Crystal record: Cr2PtB2 (Immm)

Cr2PtB2 was modelled from Cr2NiB2 (Immm; itself a constructed crystal) by replacing Ni by Pt.

How was it computed?
Our DFT code relaxed the cell in r2SCAN, with our DFT code's soft PAW datasets, plane waves to 500 eV, Gaussian smearing of 0.1 eV. That geometry also served for the hybrid HSE06 (our DFT code) and RPA@r2SCAN (VASP). A copy was also relaxed with PBEsol (our DFT code).

Computing times, on virtual CPUs of a shared Intel Xeon server
Method | k-points | One run
r2SCAN (our DFT code) | 15×15×15 | 3.4 min on 1 CPU
r2SCAN (VASP) | 15×15×15 | not given
PBEsol (our DFT code) | 15×15×15 | 2.1 min on 1 CPU
r2SCAN-L (VASP) | 15×15×15 | not given
r2SCAN+rVV10 (VASP) | 15×15×15 | not given
HSE06 (our DFT code) | 12×12×12 | 49 s on 8 CPUs
HSEsol (our DFT code) | 12×12×12 | 49 s on 8 CPUs
RPA@r2SCAN (VASP) | n/a | not given
PBEsol+DMFT (w2dynamics) | 14×14×14 | not given
One run is the wall time to compute the 5-atom cell from scratch, at fixed geometry with those k-points, plus any analysis of its bands, orbitals and charges, which differs between methods. The RPA's time for a cell covers about twenty starts of its program, on the primitive cell and several k-meshes, which count as one run. DMFT's k-points and times are for primitive cells, which can have fewer atoms, and one run covers its bands and all the iterations of its loop.

A machine-learned potential finds that this structure, once disturbed, distorts and gains at least 18 meV per atom. The properties listed below are for a state without spin. A further run found that under PBEsol a magnetic state lies lower, so the missing moment comes from the set-up and isn't that functional's prediction. Bulk Cr2PtB2 was computed without spin, since parallel spins gain little or nothing in it. At its relaxed geometry under PBEsol, an antiparallel start keeps its moments and ends about 15 meV per magnetic atom lower, so the moment, gap and stability given are not the ground state's. The RPA's numerical error is about 5 meV per atom in a crystal with a clear gap and 15 in one without, or at times three times that, so it doesn't resolve smaller differences. Its formation energies count from magnetic elements whose own energies can be 0.1 to 0.2 eV per atom off. HSE06 tends to make a metal's bands too wide and its moments too large, so a GGA is often nearer to measurement. The density of states is a broadened average over interpolated bands, and can be 20% or more from the value at the Fermi level itself.

Where are the atoms?
Orthorhombic, Immm (No. 71), with a = 3.138 Å, b = 4.655 Å, c = 6.887 Å
B 4g (0, 0.319, 0)
Cr 4i (0, 0, 0.313)
Pt 2b (1/2, 0, 0)

What does the calculation predict?
Property | Method and value
Formation energy (eV/atom) | r2SCAN gives −0.115, PBEsol gives −0.260, RPA@r2SCAN gives −0.233
Volume per atom (Å³) | r2SCAN gives 10.06, PBEsol gives 9.93
Density of states at E_F (states/eV per atom) | r2SCAN gives 0.65, HSE06 gives 0.36, PBEsol gives 0.74
Highest phonon at Γ (cm⁻¹) | PBEsol gives 934

It has no band gap in r2SCAN, and the states at the Fermi level are mainly Cr d. It has none in HSE06 or HSEsol either. Dynamical mean-field theory (PBEsol+DMFT in w2dynamics; U = 4.5 eV and J = 0.7 eV on Cr d) describes the paramagnet at 600 K. Such results depend on U and J. The paramagnet is a Fermi liquid. It has a mass enhancement of 1.5 and no large unscreened d moment.

What is known of its stability?
At 0 K, PBEsol finds it unstable against strain.